Relaxed structures from a DFT study of Sn on Ga's site next to a vacancy of O in InGaZnO4 (P2/m)

They can include metastable forms and reference structures, such as a clean host or a free molecule. Learned potentials proposed many of the starting structures, and made any amorphous part.

A periodic cell (Ga23In24O95SnZn24, charge +2, net moment 1 μB), relaxed in HSE06:
167
Lattice="-6.6269 -7.6318 8.5523 -6.6422 7.5823 -8.6074 -3.3892 -9.5682 -8.6349" pbc="T T T"
O -9.978 -2 -14.948
Ga -8.342 -2.975 -14.72
O -13.318 -5.79 -12.852
O -6.7 -5.785 -12.79
O -8.374 -2.925 -12.787
O -10.015 -5.787 -12.667
O -11.648 -2.923 -12.651
O -10.002 -0.072 -12.716
O -8.319 2.754 -12.729
In -11.683 -4.853 -11.663
In -8.356 -4.846 -11.675
In -6.693 -1.971 -11.673
In -10.01 -2.013 -11.589
In -8.322 0.901 -11.577
O -11.741 -6.782 -10.672
O -6.711 -3.889 -10.673
O -8.347 -1.034 -10.662
O -8.352 -6.74 -10.555
O -10.01 -3.911 -10.539
Zn -11.66 -6.735 -8.701
Zn -5.068 -6.703 -8.719
Zn -6.698 -3.858 -8.689
Zn -8.333 -1.012 -8.661
Ga -13.37 -9.62 -8.635
Ga -8.361 -6.74 -8.617
Ga -10.01 -3.885 -8.594
Ga -11.664 -1.026 -8.6
Ga -5.04 -0.998 -8.605
Ga -6.673 1.855 -8.59
Ga -8.32 4.7 -8.61
O -6.743 -7.716 -8.418
O -8.401 -4.861 -8.404
O -10.052 -2.003 -8.442
O -6.715 3.733 -8.414
O -13.479 -7.683 -8.258
O -9.964 -7.66 -8.315
O -11.62 -4.806 -8.3
O -4.987 -4.792 -8.283
O -6.626 -1.931 -8.299
O -8.277 0.935 -8.321
O -13.377 -9.666 -6.474
O -6.728 -9.608 -6.461
O -8.377 -6.748 -6.458
O -10.032 -3.877 -6.461
O -11.672 -1.035 -6.479
O -6.699 1.842 -6.45
O -9.952 -9.556 -6.37
O -11.57 -6.692 -6.368
O -13.231 -3.813 -6.369
O -3.435 -3.843 -6.441
O -8.266 -0.959 -6.356
O -5.061 -0.999 -6.442
O -8.331 4.692 -6.449
O -5.006 -6.663 -6.348
O -6.629 -3.803 -6.334
O -9.899 1.891 -6.338
O -4.929 4.738 -6.295
Ga -8.337 -10.524 -6.182
Ga -9.96 -7.679 -6.158
Ga -11.623 -4.802 -6.16
Zn -11.642 -10.574 -6.085
Zn -13.156 -7.783 -6.093
Sn -3.249 -7.594 -6.122
Zn -8.334 -4.808 -6.065
Ga -5.04 -4.759 -6.122
Ga -6.655 -1.922 -6.131
Ga -8.29 0.917 -6.146
Zn -5.072 -10.56 -6.021
Zn -6.715 -7.692 -6.038
Zn -9.971 -1.945 -6.048
Zn -3.363 -1.888 -6.045
Zn -4.998 0.93 -6.034
Zn -6.648 3.762 -6.019
O -8.346 -10.5 -4.228
O -13.343 -7.656 -4.17
O -10.004 -7.679 -4.221
O -11.651 -4.817 -4.228
O -5.014 -4.812 -4.194
O -13.295 -1.958 -4.223
O -6.665 -1.933 -4.192
O -8.286 0.903 -4.2
O -10.008 -13.372 -4.144
O -11.632 -10.531 -4.099
O -6.644 -7.644 -4.063
O -8.309 -4.789 -4.083
O -9.948 -1.918 -4.066
O -3.316 -1.925 -4.066
O -11.596 0.9 -4.116
O -4.971 0.939 -4.051
In -8.346 -12.408 -3.213
In -9.932 1.854 -3.176
In -11.664 -12.454 -3.11
In -9.999 -9.579 -3.082
In -6.686 -9.565 -3.061
In -11.647 -6.721 -3.117
In -8.34 -6.706 -3.087
In -13.292 -3.868 -3.12
In -9.978 -3.849 -3.08
In -6.673 -3.833 -3.079
In -3.353 -3.835 -3.078
In -11.625 -0.995 -3.081
In -4.995 -0.98 -3.069
In -5.046 -6.682 -2.997
In -8.308 -0.985 -3.048
In -1.679 -0.971 -3.05
In -6.637 1.87 -3.035
In -3.323 1.879 -3.05
O -11.66 -14.387 -2.124
O -8.336 -14.327 -2.103
O -6.744 -11.51 -2.072
O -8.363 -8.625 -2.089
O -10.014 -5.771 -2.102
O -3.37 -5.733 -2.059
O -11.659 -2.911 -2.099
O -5.021 -2.9 -2.077
O -6.665 -0.045 -2.054
O -9.96 -11.522 -1.961
O -11.671 -8.621 -2.009
O -13.292 -5.769 -2.003
O -1.677 -2.895 -1.959
O -5.017 -8.602 -1.94
O -6.684 -5.731 -1.945
O -8.316 -2.886 -1.95
O -9.974 0.019 -1.925
O -3.322 -0.024 -1.939
Ga -8.309 -14.313 -0.292
Zn -6.668 -11.461 -0.099
Zn -8.336 -8.61 -0.104
Zn -9.985 -5.758 -0.116
Zn -3.343 -5.727 -0.066
Zn -11.626 -2.922 -0.114
Zn -4.993 -2.878 -0.099
Zn -13.269 -0.095 -0.141
Zn -6.636 -0.031 -0.073
Ga -10.024 -11.494 -0.035
Ga -6.681 -5.745 -0.004
Ga -8.329 -2.896 -0.01
Ga -3.327 -0.029 0
O -10.056 -9.614 0.143
O -11.697 -6.753 0.139
O -5.064 -6.718 0.179
O -6.708 -3.861 0.202
O -8.367 -1.006 0.193
O -1.712 -0.997 0.188
O -9.848 -15.21 0.298
O -8.398 -12.56 0.343
O -6.629 -9.532 0.283
O -8.278 -6.673 0.289
O -9.924 -3.824 0.282
O -3.285 -3.787 0.314
O -11.575 -0.974 0.306
O -4.924 -0.946 0.319
O -6.695 -5.77 2.147
O -8.35 -2.917 2.138
O -8.259 -8.573 2.23
O -9.912 -5.722 2.24
O -4.909 -2.835 2.292
Ga -6.634 -9.509 2.445
Ga -8.302 -6.689 2.42
Ga -9.937 -3.852 2.45
Ga -3.294 -3.805 2.44
Zn -8.325 -12.224 2.509
Zn -4.979 -6.677 2.503
Zn -6.633 -3.826 2.497
O -8.312 -6.708 4.369
In -6.65 -5.744 5.412
O -6.656 -7.617 6.507

A periodic cell (Ga23In24O95SnZn24, charge +3), relaxed in HSE06:
167
Lattice="-6.6269 -7.6318 8.5523 -6.6422 7.5823 -8.6074 -3.3892 -9.5682 -8.6349" pbc="T T T"
O -9.988 -1.965 -14.751
Ga -8.324 -2.949 -14.663
O -13.321 -5.8 -12.888
O -6.713 -5.781 -12.826
O -10.013 -5.799 -12.688
O -8.381 -2.934 -12.731
O -11.62 -2.928 -12.625
O -8.271 2.889 -12.6
In -11.698 -4.897 -11.682
In -8.34 -4.885 -11.681
In -6.677 -1.968 -11.636
In -8.164 0.998 -11.607
In -10.014 -2.161 -11.438
O -8.445 -0.948 -10.784
O -11.746 -6.806 -10.694
O -6.705 -3.9 -10.672
O -8.335 -6.767 -10.564
O -10.011 -4.03 -10.508
Zn -5.145 -6.661 -8.89
Zn -11.685 -6.752 -8.707
Zn -6.683 -3.872 -8.682
Zn -8.335 -1.001 -8.707
Ga -13.398 -9.587 -8.649
Ga -8.367 -6.747 -8.622
Ga -10.014 -3.929 -8.557
O -10.042 -2.028 -8.574
Ga -11.653 -1.036 -8.616
Ga -5.029 -1.02 -8.588
Ga -6.651 1.868 -8.565
O -13.493 -7.685 -8.359
O -6.724 -7.699 -8.399
O -8.383 -4.876 -8.387
O -6.648 -1.934 -8.353
O -8.264 0.933 -8.379
O -6.705 3.756 -8.394
O -9.974 -7.647 -8.32
O -11.634 -4.829 -8.3
O -4.976 -4.844 -8.255
O -13.407 -9.606 -6.453
O -10.043 -3.872 -6.489
O -11.657 -1.053 -6.544
O -5.063 -1.033 -6.467
O -6.708 1.838 -6.472
O -8.347 4.695 -6.469
O -6.726 -9.594 -6.434
O -9.957 -9.55 -6.387
Sn -3.356 -7.642 -6.448
O -8.397 -6.753 -6.447
O -11.609 -6.701 -6.353
O -3.402 -3.904 -6.412
O -13.257 -3.845 -6.388
O -8.273 -0.965 -6.398
O -9.896 1.879 -6.389
O -6.613 -3.803 -6.336
O -4.935 4.776 -6.298
Ga -8.34 -10.512 -6.199
Ga -9.997 -7.674 -6.157
O -5.003 -6.676 -6.165
Ga -11.641 -4.814 -6.152
Ga -8.292 0.908 -6.158
Zn -11.674 -10.525 -6.102
Zn -8.334 -4.81 -6.071
Ga -5.021 -4.744 -6.074
Ga -6.665 -1.924 -6.133
Zn -3.348 -1.942 -6.075
Zn -4.997 0.911 -6.069
Zn -5.097 -10.574 -6.002
Zn -13.275 -7.699 -6.022
Zn -6.757 -7.692 -6.012
Zn -9.963 -1.951 -6.046
Zn -6.648 3.769 -6.038
O -15.084 -6.799 -5.821
O -13.264 -1.947 -4.259
O -10.005 -13.357 -4.208
O -8.345 -10.498 -4.244
O -9.984 -7.679 -4.215
O -11.629 -4.795 -4.217
O -6.674 -1.919 -4.198
O -11.582 0.898 -4.178
O -8.286 0.894 -4.223
O -11.64 -10.512 -4.115
O -8.308 -4.78 -4.091
O -5.029 -4.809 -4.143
O -9.93 -1.921 -4.086
O -3.334 -1.922 -4.087
O -4.985 0.926 -4.084
O -13.217 -7.677 -4.042
O -6.623 -7.626 -4.031
In -11.667 -12.439 -3.184
In -8.353 -12.407 -3.242
In -9.933 1.845 -3.205
In -9.999 -9.586 -3.084
In -6.692 -9.579 -3.074
In -11.589 -6.712 -3.074
In -8.36 -6.702 -3.094
In -13.249 -3.806 -3.074
In -9.972 -3.835 -3.076
In -6.693 -3.795 -3.079
In -3.341 -3.813 -3.054
In -11.609 -0.983 -3.138
In -4.994 -0.976 -3.072
In -3.33 1.867 -3.126
In -8.312 -0.972 -3.041
In -6.636 1.861 -3.047
In -5.165 -6.615 -2.862
O -11.669 -14.384 -2.236
O -8.354 -14.337 -2.186
O -3.346 -5.851 -2.18
O -6.74 -11.523 -2.1
O -8.353 -8.628 -2.094
O -9.989 -5.747 -2.079
O -11.63 -2.857 -2.078
O -5.017 -2.899 -2.07
O -6.66 -0.046 -2.054
O -9.985 -11.536 -1.994
O -11.631 -8.639 -1.971
O -4.976 -8.578 -2.009
O -13.216 -5.716 -1.962
O -9.996 0.01 -1.953
O -3.303 -0.009 -1.961
O -6.763 -5.678 -1.906
O -8.321 -2.864 -1.944
O -1.668 -2.825 -1.931
Ga -8.288 -14.296 -0.382
Ga -10.015 -11.532 -0.058
Zn -6.683 -11.488 -0.108
Zn -8.338 -8.635 -0.111
Zn -9.99 -5.75 -0.097
Zn -3.323 -5.745 -0.115
Zn -11.629 -2.879 -0.088
Zn -4.988 -2.861 -0.088
Zn -6.645 -0.018 -0.069
Ga -6.703 -5.727 0.033
Ga -8.342 -2.865 -0.004
Ga -1.674 -2.863 0.006
Ga -3.315 -0.01 -0.03
O -9.897 -15.224 0.128
O -5.065 -6.716 0.082
O -8.412 -12.563 0.234
O -10.047 -9.661 0.164
O -6.61 -9.546 0.229
O -11.684 -6.766 0.163
O -6.719 -3.835 0.213
O -8.398 -0.974 0.19
O -1.696 -0.959 0.231
O -8.289 -6.691 0.294
O -9.934 -3.805 0.288
O -3.276 -3.81 0.258
O -11.622 -0.914 0.336
O -4.908 -0.917 0.308
O -6.684 -5.776 2.107
O -8.363 -2.882 2.129
O -8.248 -8.6 2.203
O -9.916 -5.714 2.222
O -4.895 -2.824 2.242
Ga -6.632 -9.546 2.414
Ga -8.308 -6.708 2.371
Ga -9.944 -3.837 2.417
Zn -6.639 -3.802 2.446
Ga -3.301 -3.82 2.415
Zn -4.968 -6.692 2.46
Zn -8.311 -12.364 2.578
O -8.317 -6.713 4.306
In -6.648 -5.735 5.313
In -8.31 -8.601 5.427
O -6.663 -7.606 6.402
Zn -6.637 -7.74 8.299

A periodic cell (Ga23In24O95SnZn24, charge +2, net moment 1 μB), relaxed in HSE06:
167
Lattice="-6.6269 -7.6318 8.5523 -6.6422 7.5823 -8.6074 -3.3892 -9.5682 -8.6349" pbc="T T T"
O -9.972 -2.051 -14.934
O -13.352 -5.823 -12.841
O -6.698 -5.786 -12.802
O -8.391 -2.921 -12.772
O -10.007 -5.794 -12.699
O -11.621 -2.919 -12.668
O -8.294 2.803 -12.638
In -11.694 -4.883 -11.71
In -8.346 -4.869 -11.695
In -6.691 -1.961 -11.684
In -10.02 -2.125 -11.509
In -8.195 0.983 -11.5
O -8.436 -0.983 -10.752
O -11.713 -6.778 -10.696
O -6.727 -3.874 -10.687
O -8.348 -6.749 -10.567
O -10.016 -3.984 -10.529
Ga -13.363 -9.611 -8.65
Zn -11.673 -6.747 -8.714
Zn -5.078 -6.69 -8.738
Zn -6.694 -3.854 -8.703
Zn -8.344 -1 -8.688
Ga -8.366 -6.743 -8.629
Ga -10.018 -3.911 -8.577
Ga -11.658 -1.023 -8.618
Ga -5.035 -1.001 -8.607
Ga -6.656 1.867 -8.558
O -10.053 -2.013 -8.526
O -13.407 -7.728 -8.436
O -6.75 -7.716 -8.411
O -8.392 -4.866 -8.403
O -8.268 0.94 -8.426
O -6.71 3.752 -8.375
O -9.966 -7.657 -8.323
O -11.634 -4.816 -8.301
O -4.983 -4.775 -8.29
O -6.646 -1.915 -8.337
O -13.387 -9.62 -6.456
O -8.4 -6.742 -6.454
O -10.039 -3.866 -6.489
O -11.666 -1.027 -6.515
O -5.061 -1.018 -6.455
O -6.721 1.822 -6.463
O -9.95 -9.556 -6.377
O -6.737 -9.605 -6.438
O -14.927 -6.704 -6.436
O -11.587 -6.694 -6.354
O -3.406 -3.87 -6.414
O -13.24 -3.813 -6.366
O -8.279 -0.944 -6.386
O -9.906 1.87 -6.383
O -8.363 4.667 -6.438
O -5.063 -6.618 -6.335
O -6.631 -3.783 -6.339
O -4.915 4.743 -6.29
Ga -14.943 -10.602 -6.166
Ga -8.343 -10.532 -6.18
Ga -9.987 -7.677 -6.174
Ga -11.637 -4.807 -6.171
Zn -5.083 -10.579 -6.05
Zn -11.663 -10.547 -6.107
Zn -13.255 -7.698 -6.069
Zn -6.746 -7.683 -6.055
Sn -3.354 -7.64 -6.129
Zn -8.335 -4.803 -6.08
Ga -5.031 -4.725 -6.122
Ga -6.665 -1.91 -6.141
Zn -3.347 -1.918 -6.064
Ga -8.306 0.916 -6.101
Zn -4.992 0.917 -6.054
Zn -9.976 -1.945 -6.048
Zn -6.646 3.766 -6.05
O -8.35 -10.528 -4.232
O -9.993 -7.682 -4.227
O -11.634 -4.804 -4.232
O -5.024 -4.817 -4.176
O -13.275 -1.938 -4.235
O -6.673 -1.918 -4.202
O -8.309 0.91 -4.187
O -9.998 -13.381 -4.137
O -11.647 -10.522 -4.12
O -13.302 -7.649 -4.08
O -6.625 -7.631 -4.066
O -8.309 -4.784 -4.097
O -9.945 -1.924 -4.084
O -3.317 -1.914 -4.075
O -11.594 0.914 -4.099
O -4.972 0.936 -4.069
In -11.67 -12.444 -3.136
In -8.359 -12.431 -3.137
In -10.004 -9.582 -3.106
In -6.694 -9.577 -3.109
In -11.612 -6.715 -3.116
In -8.357 -6.705 -3.106
In -13.265 -3.828 -3.121
In -9.974 -3.844 -3.085
In -6.686 -3.809 -3.089
In -3.345 -3.826 -3.088
In -11.619 -0.99 -3.087
In -8.311 -0.982 -3.052
In -4.991 -0.978 -3.073
In -1.675 -0.965 -3.067
In -9.959 1.855 -3.079
In -3.318 1.875 -3.071
In -6.634 1.865 -3.048
In -5.143 -6.634 -2.916
O -11.685 -14.37 -2.137
O -6.709 -11.497 -2.113
O -8.351 -8.626 -2.111
O -9.999 -5.763 -2.098
O -3.373 -5.824 -2.148
O -11.642 -2.897 -2.092
O -5.016 -2.907 -2.085
O -6.659 -0.049 -2.058
O -8.372 -14.342 -2.011
O -10.003 -11.492 -2.001
O -11.658 -8.622 -1.998
O -4.982 -8.584 -2.012
O -13.208 -5.712 -1.963
O -8.317 -2.88 -1.953
O -9.969 -0.032 -1.952
O -6.744 -5.7 -1.929
O -1.671 -2.873 -1.949
O -3.318 -0.02 -1.945
Ga -8.329 -14.316 -0.12
Ga -10.014 -11.487 -0.066
Zn -6.678 -11.464 -0.126
Zn -8.332 -8.615 -0.123
Zn -9.979 -5.759 -0.113
Zn -3.342 -5.741 -0.085
Zn -11.619 -2.907 -0.11
Zn -4.991 -2.878 -0.096
Zn -6.636 -0.029 -0.074
Ga -6.696 -5.737 0.023
Ga -8.326 -2.891 -0.009
Ga -1.686 -2.883 -0.006
Ga -3.328 -0.025 -0.011
O -5.069 -6.718 0.091
O -8.403 -12.462 0.16
O -10.049 -9.613 0.151
O -6.613 -9.527 0.24
O -11.683 -6.753 0.168
O -6.71 -3.855 0.2
O -8.367 -1.007 0.198
O -1.721 -0.998 0.217
O -9.942 -15.252 0.317
O -8.283 -6.683 0.295
O -9.92 -3.824 0.285
O -3.285 -3.811 0.27
O -11.568 -0.966 0.306
O -4.919 -0.944 0.313
O -6.679 -5.777 2.123
O -8.343 -2.911 2.143
O -8.246 -8.58 2.224
O -9.903 -5.725 2.245
O -4.908 -2.846 2.258
Ga -6.631 -9.523 2.431
Ga -8.294 -6.698 2.422
Ga -9.927 -3.853 2.438
Zn -8.302 -12.34 2.531
Zn -4.979 -6.684 2.539
Zn -6.633 -3.824 2.513
Ga -3.315 -3.83 2.458
O -8.294 -6.7 4.366
In -6.641 -5.732 5.466
O -6.661 -7.631 6.504
Zn -6.63 -7.677 8.455

A periodic cell (Ga23In24O95SnZn24, charge +3), relaxed in HSE06:
167
Lattice="-6.6269 -7.6318 8.5523 -6.6422 7.5823 -8.6074 -3.3892 -9.5682 -8.6349" pbc="T T T"
O -10.036 -2.136 -14.977
Ga -8.324 -3.017 -14.715
O -9.915 -0.026 -12.859
O -13.327 -5.798 -12.836
O -6.691 -5.79 -12.785
O -8.38 -2.925 -12.794
O -8.302 2.765 -12.758
O -10.02 -5.788 -12.663
O -11.642 -2.917 -12.644
In -11.683 -4.861 -11.65
In -8.352 -4.855 -11.677
In -6.686 -1.969 -11.68
In -9.996 -2.032 -11.571
In -8.286 0.922 -11.606
O -11.743 -6.784 -10.659
O -6.712 -3.885 -10.68
O -8.355 -1.011 -10.7
O -8.35 -6.744 -10.561
O -10.006 -3.921 -10.539
Ga -14.917 -6.708 -8.853
Zn -11.649 -6.728 -8.693
Zn -5.141 -6.661 -8.734
Zn -13.291 -3.857 -8.701
Zn -6.709 -3.839 -8.696
Zn -8.332 -0.997 -8.681
Ga -13.364 -9.624 -8.622
Ga -8.375 -6.74 -8.629
Ga -10.002 -3.879 -8.591
Ga -11.647 -1.011 -8.616
Ga -5.039 -0.99 -8.614
Ga -6.671 1.855 -8.597
Ga -8.334 4.673 -8.627
O -10.044 -1.994 -8.478
O -6.763 -7.734 -8.422
O -8.397 -4.862 -8.412
O -6.717 3.731 -8.423
O -9.966 -7.671 -8.318
O -11.612 -4.801 -8.296
O -4.989 -4.778 -8.271
O -6.63 -1.915 -8.32
O -8.277 0.941 -8.344
O -13.469 -7.683 -8.21
O -13.377 -9.683 -6.463
O -8.405 -6.725 -6.467
O -10.023 -3.852 -6.472
O -11.652 -1.016 -6.492
O -5.066 -0.993 -6.454
O -6.702 1.832 -6.457
O -8.346 4.636 -6.453
O -9.949 -9.557 -6.365
O -6.729 -9.616 -6.449
O -11.547 -6.674 -6.369
O -5.143 -6.642 -6.382
O -13.199 -3.771 -6.377
O -3.445 -3.829 -6.441
O -8.27 -0.948 -6.364
O -6.645 -3.778 -6.346
O -9.904 1.877 -6.337
O -4.924 4.707 -6.288
Ga -8.344 -10.538 -6.18
Ga -9.961 -7.681 -6.157
Ga -11.607 -4.784 -6.16
Zn -11.629 -10.593 -6.086
Zn -13.061 -7.827 -6.084
Sn -3.598 -7.797 -6.144
Zn -8.337 -4.79 -6.066
Ga -5.06 -4.719 -6.127
Ga -6.663 -1.902 -6.135
Zn -3.365 -1.862 -6.058
Ga -8.292 0.92 -6.138
Zn -5.148 -10.662 -5.993
Zn -6.823 -7.714 -6.017
Zn -9.963 -1.93 -6.039
Zn -4.998 0.932 -6.039
Zn -6.647 3.742 -6.013
O -8.341 -10.506 -4.224
O -13.325 -7.652 -4.189
O -9.994 -7.678 -4.222
O -11.641 -4.805 -4.233
O -5.014 -4.818 -4.211
O -13.283 -1.938 -4.219
O -6.667 -1.927 -4.197
O -8.291 0.907 -4.192
O -10.002 -13.376 -4.131
O -11.626 -10.531 -4.101
O -6.626 -7.647 -4.062
O -8.306 -4.786 -4.087
O -9.945 -1.908 -4.06
O -3.311 -1.922 -4.082
O -11.596 0.907 -4.097
O -4.973 0.939 -4.056
In -8.346 -12.41 -3.196
In -9.934 1.855 -3.153
In -11.662 -12.452 -3.112
In -9.994 -9.577 -3.085
In -6.684 -9.566 -3.052
In -11.632 -6.713 -3.119
In -8.338 -6.699 -3.083
In -13.278 -3.857 -3.124
In -9.971 -3.841 -3.078
In -6.676 -3.824 -3.083
In -3.348 -3.833 -3.099
In -11.618 -0.988 -3.07
In -4.996 -0.982 -3.083
In -1.677 -0.971 -3.058
In -3.322 1.873 -3.059
In -5.054 -6.662 -2.986
In -8.305 -0.98 -3.044
In -6.637 1.865 -3.034
O -11.656 -14.389 -2.108
O -8.352 -14.333 -2.051
O -6.739 -11.51 -2.065
O -8.356 -8.62 -2.094
O -10.007 -5.763 -2.104
O -3.353 -5.752 -2.104
O -11.653 -2.902 -2.093
O -5.014 -2.906 -2.094
O -6.66 -0.049 -2.054
O -9.957 -11.522 -1.952
O -11.668 -8.617 -2.019
O -4.98 -8.58 -1.977
O -13.278 -5.76 -2.017
O -6.687 -5.721 -1.951
O -1.676 -2.902 -1.976
O -3.322 -0.03 -1.951
O -8.313 -2.88 -1.949
O -9.976 0.023 -1.905
Zn -13.271 -0.187 -0.152
Zn -8.328 -8.601 -0.109
Zn -9.98 -5.76 -0.118
Zn -3.34 -5.734 -0.093
Zn -11.62 -2.943 -0.112
Zn -4.995 -2.885 -0.114
Zn -6.635 -0.038 -0.076
Ga -10.021 -11.483 -0.032
Ga -6.678 -5.741 -0.004
Ga -8.324 -2.9 -0.01
Ga -3.338 -0.043 -0.023
O -10.051 -9.604 0.143
O -11.693 -6.747 0.13
O -5.058 -6.71 0.144
O -6.705 -3.86 0.198
O -8.364 -1.01 0.208
O -1.735 -1.023 0.182
O -6.61 -9.508 0.255
O -8.273 -6.668 0.288
O -9.916 -3.828 0.287
O -3.298 -3.805 0.294
O -11.567 -0.987 0.33
O -4.926 -0.957 0.326
O -8.385 -12.543 0.383
O -9.786 -15.177 0.474
O -6.683 -5.774 2.144
O -8.343 -2.93 2.145
O -8.246 -8.57 2.226
O -9.906 -5.733 2.245
O -4.908 -2.846 2.296
Ga -6.611 -9.476 2.449
Ga -8.293 -6.688 2.419
Ga -3.313 -3.835 2.449
Zn -8.307 -12.103 2.511
Zn -4.975 -6.673 2.52
Ga -9.925 -3.868 2.452
Zn -6.629 -3.834 2.505
O -8.301 -6.705 4.373
In -6.648 -5.741 5.426
O -6.658 -7.609 6.529

A periodic cell (Ga23In24O95SnZn24, charge +1), relaxed in HSE06:
167
Lattice="-6.6269 -7.6318 8.5523 -6.6422 7.5823 -8.6074 -3.3892 -9.5682 -8.6349" pbc="T T T"
O -9.938 -1.92 -14.938
Ga -8.346 -2.935 -14.725
O -13.313 -5.786 -12.87
O -6.707 -5.781 -12.797
O -8.366 -2.921 -12.784
O -10.008 -5.782 -12.679
O -11.647 -2.919 -12.666
O -10.023 -0.081 -12.657
O -8.323 2.762 -12.678
In -11.681 -4.845 -11.683
In -8.357 -4.835 -11.679
In -6.693 -1.967 -11.666
In -10.014 -1.994 -11.604
In -8.338 0.892 -11.556
O -11.736 -6.777 -10.696
O -6.711 -3.889 -10.672
O -8.357 -6.735 -10.556
O -8.344 -1.047 -10.633
O -10.013 -3.902 -10.544
Ga -13.372 -9.606 -8.651
Zn -11.68 -6.741 -8.716
Zn -5.033 -6.718 -8.711
Zn -6.69 -3.869 -8.687
Ga -6.709 -9.584 -8.626
Ga -8.362 -6.738 -8.612
Ga -10.019 -3.893 -8.599
Ga -11.679 -1.045 -8.59
Zn -8.333 -1.024 -8.647
Ga -5.033 -1.009 -8.595
Ga -6.669 1.855 -8.58
Ga -8.312 4.72 -8.596
O -6.738 -7.701 -8.42
O -8.403 -4.859 -8.402
O -10.059 -2.013 -8.418
O -6.71 3.737 -8.4
O -13.473 -7.684 -8.34
O -9.974 -7.649 -8.318
O -11.627 -4.812 -8.312
O -4.983 -4.793 -8.297
O -6.62 -1.941 -8.283
O -8.273 0.929 -8.302
O -13.382 -9.626 -6.484
O -6.724 -9.596 -6.468
O -8.379 -6.762 -6.457
O -10.046 -3.903 -6.455
O -11.694 -1.061 -6.473
O -9.956 -9.551 -6.378
O -11.617 -6.71 -6.364
O -13.272 -3.869 -6.36
O -3.405 -3.876 -6.437
O -8.264 -0.971 -6.352
O -5.05 -1.014 -6.431
O -6.694 1.846 -6.445
O -8.324 4.725 -6.45
O -4.933 -6.671 -6.335
O -6.616 -3.823 -6.327
O -9.899 1.896 -6.343
O -4.925 4.766 -6.302
Ga -8.333 -10.509 -6.187
Ga -9.985 -7.673 -6.161
Ga -11.645 -4.823 -6.158
Ga -8.288 0.913 -6.155
Zn -11.664 -10.544 -6.09
Zn -13.31 -7.705 -6.095
Zn -6.661 -7.669 -6.051
Sn -3.053 -7.472 -6.1
Zn -8.333 -4.82 -6.067
Ga -5.015 -4.785 -6.119
Zn -9.979 -1.963 -6.059
Ga -6.648 -1.939 -6.131
Zn -5.022 -10.496 -6.044
Zn -3.351 -1.929 -6.039
Zn -4.993 0.922 -6.037
Zn -6.642 3.779 -6.032
O -10.013 -13.37 -4.158
O -8.348 -10.495 -4.237
O -10.008 -7.678 -4.222
O -11.653 -4.825 -4.221
O -5.01 -4.807 -4.18
O -13.302 -1.976 -4.226
O -6.663 -1.939 -4.189
O -8.282 0.899 -4.211
O -11.637 -10.527 -4.103
O -13.337 -7.66 -4.129
O -6.65 -7.642 -4.067
O -8.308 -4.793 -4.081
O -9.948 -1.931 -4.076
O -3.319 -1.927 -4.056
O -11.597 0.892 -4.134
O -4.969 0.939 -4.052
In -8.347 -12.406 -3.226
In -9.931 1.853 -3.193
In -11.666 -12.452 -3.115
In -10.002 -9.579 -3.087
In -6.684 -9.565 -3.072
In -11.654 -6.728 -3.111
In -8.339 -6.712 -3.09
In -13.3 -3.875 -3.112
In -9.981 -3.857 -3.084
In -6.667 -3.841 -3.076
In -3.35 -3.836 -3.058
In -11.628 -1.003 -3.095
In -8.309 -0.99 -3.056
In -4.994 -0.979 -3.063
In -5.035 -6.696 -3.004
In -1.678 -0.972 -3.047
In -6.635 1.874 -3.044
In -3.324 1.884 -3.048
O -11.668 -14.381 -2.139
O -8.33 -14.326 -2.148
O -6.741 -11.509 -2.092
O -8.364 -8.63 -2.088
O -10.013 -5.778 -2.098
O -11.659 -2.916 -2.102
O -5.024 -2.895 -2.065
O -6.667 -0.042 -2.058
O -9.965 -11.516 -1.98
O -11.661 -8.629 -1.993
O -13.291 -5.772 -1.98
O -3.38 -5.725 -2.024
O -8.315 -2.891 -1.952
O -9.971 0.008 -1.952
O -5.042 -8.619 -1.917
O -6.68 -5.739 -1.94
O -1.675 -2.88 -1.938
O -3.322 -0.018 -1.934
Ga -8.335 -14.329 -0.327
Zn -6.687 -11.486 -0.111
Zn -8.338 -8.622 -0.103
Zn -9.985 -5.76 -0.113
Zn -11.626 -2.906 -0.115
Zn -4.992 -2.871 -0.088
Zn -6.64 -0.022 -0.073
Ga -10.014 -11.508 -0.043
Ga -6.683 -5.75 -0.002
Zn -3.346 -5.726 -0.044
Ga -8.332 -2.891 -0.011
O -10.052 -9.629 0.15
O -9.871 -15.217 0.207
O -11.693 -6.762 0.156
O -5.07 -6.731 0.204
O -6.711 -3.862 0.203
O -8.372 -1 0.18
O -1.7 -0.976 0.196
O -8.4 -12.559 0.264
O -6.643 -9.56 0.299
O -8.28 -6.683 0.288
O -9.926 -3.823 0.279
O -3.278 -3.777 0.326
O -11.572 -0.965 0.284
O -4.923 -0.934 0.315
O -6.704 -5.767 2.146
O -8.356 -2.899 2.131
O -8.266 -8.58 2.233
O -9.911 -5.715 2.236
O -4.911 -2.824 2.282
Ga -6.659 -9.556 2.442
Ga -8.306 -6.696 2.421
Ga -9.942 -3.839 2.445
Ga -3.286 -3.789 2.431
Zn -8.338 -12.415 2.513
Zn -4.987 -6.691 2.49
Zn -6.64 -3.817 2.489
O -8.318 -6.71 4.366
In -6.651 -5.745 5.41
O -6.654 -7.626 6.489
Zn -6.621 -7.629 8.471
